Relaxed crystal structures

CaO2 (I4/mmm), relaxed in r2SCAN0:
{"group": "I4/mmm", "cell": {"a": 3.263, "c": 6.636}, "sites": [["Ca", "2a", 0, 0, 0], ["O", "4e", 0, 0, 0.3896]]}

Ca7Mg(O2)8 (P1), relaxed in r2SCAN0:
{"group": "P1", "cell": {"a": 5.834, "b": 7.066, "c": 6.967, "alpha": 89.72, "beta": 88.85, "gamma": 92.98}, "sites": [["Mg", "1a", 0.0242, 0.9784, 0.0395], ["Ca", "1a", 0.5042, 0.6987, 0.2485], ["Ca", "1a", -0.0034, 0.5067, 0.4573], ["Ca", "1a", 0.4969, 0.2855, 0.7541], ["Ca", "1a", -0.0017, 0.4928, -0.0402], ["Ca", "1a", 0.5023, 0.1939, 0.25], ["Ca", "1a", 0.0023, 0, 0.5433], ["Ca", "1a", 0.5, 0.7911, 0.7539], ["O", "1a", 0.3969, 0.0291, -0.0353], ["O", "1a", 0.0901, 0.196, 0.8145], ["O", "1a", 0.8979, 0.7844, 0.2937], ["O", "1a", 0.6034, -0.0494, 0.0436], ["O", "1a", 0.3908, 0.4407, 0.4663], ["O", "1a", 0.1048, 0.7253, 0.1939], ["O", "1a", 0.9109, 0.2835, 0.7063], ["O", "1a", 0.5963, 0.5415, 0.5395], ["O", "1a", 0.4005, 0.5388, -0.0408], ["O", "1a", 0.0938, 0.7156, 0.709], ["O", "1a", 0.8967, 0.295, 0.2222], ["O", "1a", 0.5978, 0.4498, 0.0368], ["O", "1a", 0.3984, -0.0591, 0.463], ["O", "1a", 0.0854, 0.1724, 0.2572], ["O", "1a", 0.9073, 0.7955, 0.8206], ["O", "1a", 0.5996, 0.0439, 0.5398]]}

CaO2 (C2/c), relaxed in r2SCAN0:
{"group": "C2/c", "cell": {"a": 10.024, "b": 9.969, "c": 5.905, "beta": 92.46}, "sites": [["Ca", "8f", 0.1015, 0.1486, 0.0024], ["Ca", "8f", 0.1493, 0.398, 0.4991], ["O", "8f", 0.0851, 0.3784, 0.1], ["O", "8f", 0.1188, 0.0815, 0.4004], ["O", "8f", 0.1319, 0.1681, 0.6001], ["O", "8f", 0.1688, 0.3729, 0.9041]]}

Ca7Ag(O2)8 (P1), relaxed in r2SCAN0:
{"group": "P1", "cell": {"a": 5.859, "b": 7.103, "c": 7.156, "alpha": 89.13, "beta": 90.87, "gamma": 86.45}, "sites": [["Ag", "1a", 0.0168, 1.0086, 0.0679], ["Ca", "1a", 0.4991, 0.7556, 0.2307], ["Ca", "1a", -0.0009, 0.4903, 0.4932], ["Ca", "1a", 0.5, 0.25, 0.838], ["Ca", "1a", 0.0027, 0.5007, -0.0088], ["Ca", "1a", 0.4977, 0.2527, 0.3355], ["Ca", "1a", 0.0002, -0.0016, 0.5801], ["Ca", "1a", 0.5034, 0.7497, 0.7343], ["O", "1a", 0.415, -0.0325, -0.0163], ["O", "1a", 0.1027, 0.2758, 0.7481], ["O", "1a", 0.9012, 0.6942, 0.2443], ["O", "1a", 0.5982, 0.0437, 0.094], ["O", "1a", 0.3947, 0.4703, 0.5813], ["O", "1a", 0.0796, 0.8121, 0.2915], ["O", "1a", 0.9123, 0.2017, 0.8438], ["O", "1a", 0.5886, 0.5426, 0.4833], ["O", "1a", 0.3992, 0.4698, 0.0802], ["O", "1a", 0.1076, 0.774, 0.8246], ["O", "1a", 0.9012, 0.2237, 0.3506], ["O", "1a", 0.5963, 0.5364, -0.0172], ["O", "1a", 0.3967, -0.0332, 0.4887], ["O", "1a", 0.0984, 0.2882, 0.25], ["O", "1a", 0.9118, 0.7063, 0.7239], ["O", "1a", 0.5905, 0.0409, 0.5891]]}

KCa7(O2)8 (P1), relaxed in r2SCAN0:
{"group": "P1", "cell": {"a": 5.94, "b": 7.185, "c": 7.149, "alpha": 90.94, "beta": 88.46, "gamma": 87.39}, "sites": [["K", "1a", -0.0022, 0.9693, 0.0262], ["Ca", "1a", 0.4961, 0.7033, 0.2596], ["Ca", "1a", 0.007, 0.5327, 0.4963], ["Ca", "1a", 0.5037, 0.3066, 0.75], ["Ca", "1a", -0.0051, 0.5, -0.041], ["Ca", "1a", 0.5, 0.2016, 0.2508], ["Ca", "1a", 0.0069, 0.0057, 0.562], ["Ca", "1a", 0.4985, 0.8076, 0.7601], ["O", "1a", 0.4041, 0.0704, -0.0435], ["O", "1a", 0.1056, 0.294, 0.6984], ["O", "1a", 0.9105, 0.6814, 0.2271], ["O", "1a", 0.5661, -0.0527, 0.0509], ["O", "1a", 0.407, 0.4528, 0.457], ["O", "1a", 0.0861, 0.7824, 0.3189], ["O", "1a", 0.8961, 0.2377, 0.7874], ["O", "1a", 0.5909, 0.5489, 0.5436], ["O", "1a", 0.4008, 0.5487, -0.026], ["O", "1a", 0.1222, 0.737, 0.7455], ["O", "1a", 0.9168, 0.2271, 0.3111], ["O", "1a", 0.601, 0.4513, 0.0488], ["O", "1a", 0.4018, -0.0332, 0.472], ["O", "1a", 0.088, 0.2907, 0.2168], ["O", "1a", 0.8799, 0.7357, 0.7383], ["O", "1a", 0.6046, 0.0513, 0.5388]]}

Ca7Mn(O2)8 (P1), relaxed in r2SCAN0:
{"group": "P1", "cell": {"a": 5.857, "b": 7.065, "c": 6.999, "alpha": 90.2, "beta": 88.52, "gamma": 92.43}, "sites": [["Mn", "1a", 0.0095, 0.9921, 0.0437], ["Ca", "1a", 0.5057, 0.7025, 0.2492], ["Ca", "1a", -0.0003, 0.5016, 0.4523], ["Ca", "1a", 0.5, 0.2919, 0.7518], ["Ca", "1a", -0.0006, 0.4993, -0.0444], ["Ca", "1a", 0.5019, 0.1989, 0.25], ["Ca", "1a", 0.0031, 0, 0.5461], ["Ca", "1a", 0.4982, 0.7953, 0.7527], ["O", "1a", 0.4009, 0.0378, -0.0356], ["O", "1a", 0.0943, 0.2037, 0.8077], ["O", "1a", 0.9018, 0.7898, 0.2931], ["O", "1a", 0.6031, -0.0468, 0.0428], ["O", "1a", 0.3981, 0.4467, 0.4663], ["O", "1a", 0.1059, 0.7176, 0.1984], ["O", "1a", 0.9104, 0.2881, 0.7046], ["O", "1a", 0.6018, 0.5473, 0.5388], ["O", "1a", 0.4026, 0.5435, -0.0417], ["O", "1a", 0.0952, 0.7151, 0.7036], ["O", "1a", 0.8949, 0.2934, 0.2119], ["O", "1a", 0.5994, 0.4546, 0.0359], ["O", "1a", 0.3993, -0.0528, 0.4632], ["O", "1a", 0.0908, 0.1922, 0.2764], ["O", "1a", 0.9066, 0.7947, 0.8143], ["O", "1a", 0.6015, 0.0475, 0.5377]]}

Ca7Mg(O2)8 (P1), relaxed in PBEsol:
{"group": "P1", "cell": {"a": 5.823, "b": 7.066, "c": 6.968, "alpha": 89.81, "beta": 90.95, "gamma": 87.43}, "sites": [["Mg", "1a", 0.0181, 1.0186, -0.042], ["Ca", "1a", 0.4971, 0.7123, 0.2464], ["Ca", "1a", -0.0013, 0.4944, 0.5457], ["Ca", "1a", 0.5056, 0.3016, 0.7515], ["Ca", "1a", -0.0023, 0.5051, 0.043], ["Ca", "1a", 0.5, 0.2069, 0.2469], ["Ca", "1a", 0.0034, 0, 0.4553], ["Ca", "1a", 0.5028, 0.8055, 0.75], ["O", "1a", 0.4004, -0.0319, 0.0358], ["O", "1a", 0.1068, 0.2783, 0.8064], ["O", "1a", 0.9096, 0.7162, 0.2961], ["O", "1a", 0.6091, 0.0509, -0.0458], ["O", "1a", 0.3927, 0.5593, 0.5342], ["O", "1a", 0.0929, 0.8029, 0.1843], ["O", "1a", 0.8983, 0.2119, 0.7065], ["O", "1a", 0.6003, 0.4565, 0.4598], ["O", "1a", 0.3993, 0.457, 0.0422], ["O", "1a", 0.087, 0.8229, 0.7376], ["O", "1a", 0.9053, 0.2034, 0.1792], ["O", "1a", 0.5987, 0.551, -0.0364], ["O", "1a", 0.3975, 0.0591, 0.5393], ["O", "1a", 0.0954, 0.2843, 0.2934], ["O", "1a", 0.893, 0.7021, 0.7816], ["O", "1a", 0.6009, -0.0462, 0.4603]]}

Ca7Au(O2)8 (P1), relaxed in PBEsol:
{"group": "P1", "cell": {"a": 5.813, "b": 7.193, "c": 7.161, "alpha": 90.69, "beta": 90.55, "gamma": 95.01}, "sites": [["Au", "1a", 0.0065, 0.9974, 0.0024], ["Ca", "1a", 0.5126, 0.7445, 0.2097], ["Ca", "1a", -0.0042, 0.5167, 0.5], ["Ca", "1a", 0.5001, 0.25, 0.8079], ["Ca", "1a", 0.0165, 0.4584, -0.0003], ["Ca", "1a", 0.5, 0.2477, 0.3163], ["Ca", "1a", -0.0153, 0.035, 0.517], ["Ca", "1a", 0.4929, 0.743, 0.7047], ["O", "1a", 0.4136, 0.0335, 0.0574], ["O", "1a", 0.1274, 0.294, 0.7055], ["O", "1a", 0.9034, 0.7681, 0.332], ["O", "1a", 0.5989, -0.0394, -0.0446], ["O", "1a", 0.3998, 0.5379, 0.4466], ["O", "1a", 0.091, 0.6848, 0.2307], ["O", "1a", 0.8785, 0.2776, 0.7289], ["O", "1a", 0.5894, 0.4642, 0.5574], ["O", "1a", 0.4258, 0.5308, -0.0357], ["O", "1a", 0.0954, 0.6865, 0.7687], ["O", "1a", 0.9029, 0.2683, 0.2954], ["O", "1a", 0.617, 0.4523, 0.0676], ["O", "1a", 0.389, 0.0338, 0.5636], ["O", "1a", 0.0985, 0.1921, 0.2066], ["O", "1a", 0.9292, 0.8254, 0.7805], ["O", "1a", 0.5836, -0.0406, 0.4643]]}

Ca7Hg(O2)8 (P1), relaxed in r2SCAN0:
{"group": "P1", "cell": {"a": 5.875, "b": 7.089, "c": 7.183, "alpha": 89.49, "beta": 89.24, "gamma": 93.39}, "sites": [["Hg", "1a", -0.0136, 1.0014, 0.0728], ["Ca", "1a", 0.5025, 0.7523, 0.2358], ["Ca", "1a", -0.0017, 0.4985, 0.4912], ["Ca", "1a", 0.5018, 0.2519, 0.8383], ["Ca", "1a", -0.0002, 0.4987, -0.0075], ["Ca", "1a", 0.5014, 0.2541, 0.3398], ["Ca", "1a", 0, -0.0004, 0.5815], ["Ca", "1a", 0.497, 0.75, 0.7357], ["O", "1a", 0.4018, 0.0449, 0.097], ["O", "1a", 0.0928, 0.2085, 0.8401], ["O", "1a", 0.9148, 0.7912, 0.3172], ["O", "1a", 0.582, -0.0339, -0.014], ["O", "1a", 0.4113, 0.5423, 0.4869], ["O", "1a", 0.1057, 0.6897, 0.2424], ["O", "1a", 0.898, 0.2795, 0.7458], ["O", "1a", 0.6044, 0.4697, 0.5851], ["O", "1a", 0.4073, 0.5375, -0.0161], ["O", "1a", 0.0906, 0.7087, 0.7312], ["O", "1a", 0.8993, 0.2852, 0.25], ["O", "1a", 0.6023, 0.4687, 0.0824], ["O", "1a", 0.4085, 0.0414, 0.5907], ["O", "1a", 0.0973, 0.2232, 0.3514], ["O", "1a", 0.8936, 0.7763, 0.8295], ["O", "1a", 0.6033, -0.0321, 0.4917]]}

Ca7Cd(O2)8 (P1), relaxed in r2SCAN0:
{"group": "P1", "cell": {"a": 5.87, "b": 7.052, "c": 7.105, "alpha": 89.6, "beta": 87.97, "gamma": 88.44}, "sites": [["Cd", "1a", 0.0065, 1.0392, 0.0048], ["Ca", "1a", 0.4962, 0.7504, 0.204], ["Ca", "1a", -0.0014, 0.4526, 0.5], ["Ca", "1a", 0.5008, 0.25, 0.8002], ["Ca", "1a", 0.0015, 0.5438, 0.0007], ["Ca", "1a", 0.5034, 0.25, 0.3], ["Ca", "1a", -0.0018, -0.0455, 0.4999], ["Ca", "1a", 0.5, 0.7486, 0.7043], ["O", "1a", 0.4062, -0.0388, -0.0425], ["O", "1a", 0.0892, 0.2858, 0.7984], ["O", "1a", 0.902, 0.8047, 0.2116], ["O", "1a", 0.5979, 0.0443, 0.0499], ["O", "1a", 0.3992, 0.4645, 0.5534], ["O", "1a", 0.0973, 0.7006, 0.287], ["O", "1a", 0.8928, 0.2115, 0.7034], ["O", "1a", 0.599, 0.5387, 0.4515], ["O", "1a", 0.3987, 0.4619, 0.0517], ["O", "1a", 0.0977, 0.798, 0.7903], ["O", "1a", 0.9005, 0.2992, 0.2159], ["O", "1a", 0.5996, 0.5363, -0.0481], ["O", "1a", 0.4021, -0.0442, 0.4548], ["O", "1a", 0.1033, 0.2015, 0.29], ["O", "1a", 0.907, 0.7029, 0.7099], ["O", "1a", 0.597, 0.0349, 0.5449]]}

NaCa7(O2)8 (P1), relaxed in r2SCAN0:
{"group": "P1", "cell": {"a": 5.879, "b": 7.189, "c": 7.044, "alpha": 90.2, "beta": 93.68, "gamma": 90.53}, "sites": [["Na", "1a", -0.007, 0.9441, 0.0299], ["Ca", "1a", 0.5018, 0.6764, 0.2513], ["Ca", "1a", 0.0072, 0.5, 0.4746], ["Ca", "1a", 0.5, 0.2702, 0.7526], ["Ca", "1a", 0.0015, 0.4142, -0.0004], ["Ca", "1a", 0.4932, 0.1685, 0.2494], ["Ca", "1a", -0.0072, 0.0258, 0.5], ["Ca", "1a", 0.5062, 0.7775, 0.7601], ["O", "1a", 0.3965, -0.0817, 0.0377], ["O", "1a", 0.0906, 0.2797, 0.7069], ["O", "1a", 0.9099, 0.7606, 0.301], ["O", "1a", 0.5957, 0.0182, -0.0281], ["O", "1a", 0.4043, 0.532, 0.547], ["O", "1a", 0.0887, 0.6625, 0.2071], ["O", "1a", 0.8981, 0.1775, 0.7795], ["O", "1a", 0.5959, 0.4315, 0.4743], ["O", "1a", 0.4129, 0.4233, 0.0392], ["O", "1a", 0.0837, 0.7701, 0.7151], ["O", "1a", 0.8779, 0.2629, 0.2781], ["O", "1a", 0.6091, 0.5196, -0.0335], ["O", "1a", 0.4005, 0.0186, 0.5436], ["O", "1a", 0.1003, 0.1955, 0.2347], ["O", "1a", 0.9115, 0.6802, 0.7809], ["O", "1a", 0.5993, -0.0728, 0.4731]]}

LiCa7(O2)8 (P1), relaxed in r2SCAN0:
{"group": "P1", "cell": {"a": 5.803, "b": 7.136, "c": 7.038, "alpha": 90.09, "beta": 89.59, "gamma": 90.55}, "sites": [["Li", "1a", 0.0415, 0.975, -0.0265], ["Ca", "1a", 0.5042, 0.6775, 0.2386], ["Ca", "1a", 0.0055, 0.5, 0.5229], ["Ca", "1a", 0.4987, 0.2674, 0.7453], ["Ca", "1a", 0.0016, 0.4151, 0], ["Ca", "1a", 0.499, 0.1698, 0.2401], ["Ca", "1a", -0.0058, 0.0187, 0.5001], ["Ca", "1a", 0.4992, 0.7724, 0.751], ["O", "1a", 0.3769, -0.0762, 0.04], ["O", "1a", 0.1056, 0.1733, 0.7871], ["O", "1a", 0.926, 0.683, 0.2081], ["O", "1a", 0.5792, 0.0192, -0.0445], ["O", "1a", 0.4147, 0.5163, 0.5307], ["O", "1a", 0.1006, 0.76, 0.2955], ["O", "1a", 0.896, 0.256, 0.7148], ["O", "1a", 0.6141, 0.4263, 0.4429], ["O", "1a", 0.4078, 0.4279, 0.0367], ["O", "1a", 0.0966, 0.6655, 0.793], ["O", "1a", 0.9177, 0.16, 0.1986], ["O", "1a", 0.6104, 0.5211, -0.0454], ["O", "1a", 0.404, 0.0145, 0.533], ["O", "1a", 0.0978, 0.2716, 0.2934], ["O", "1a", 0.9098, 0.7594, 0.6936], ["O", "1a", 0.6029, -0.0786, 0.4487]]}
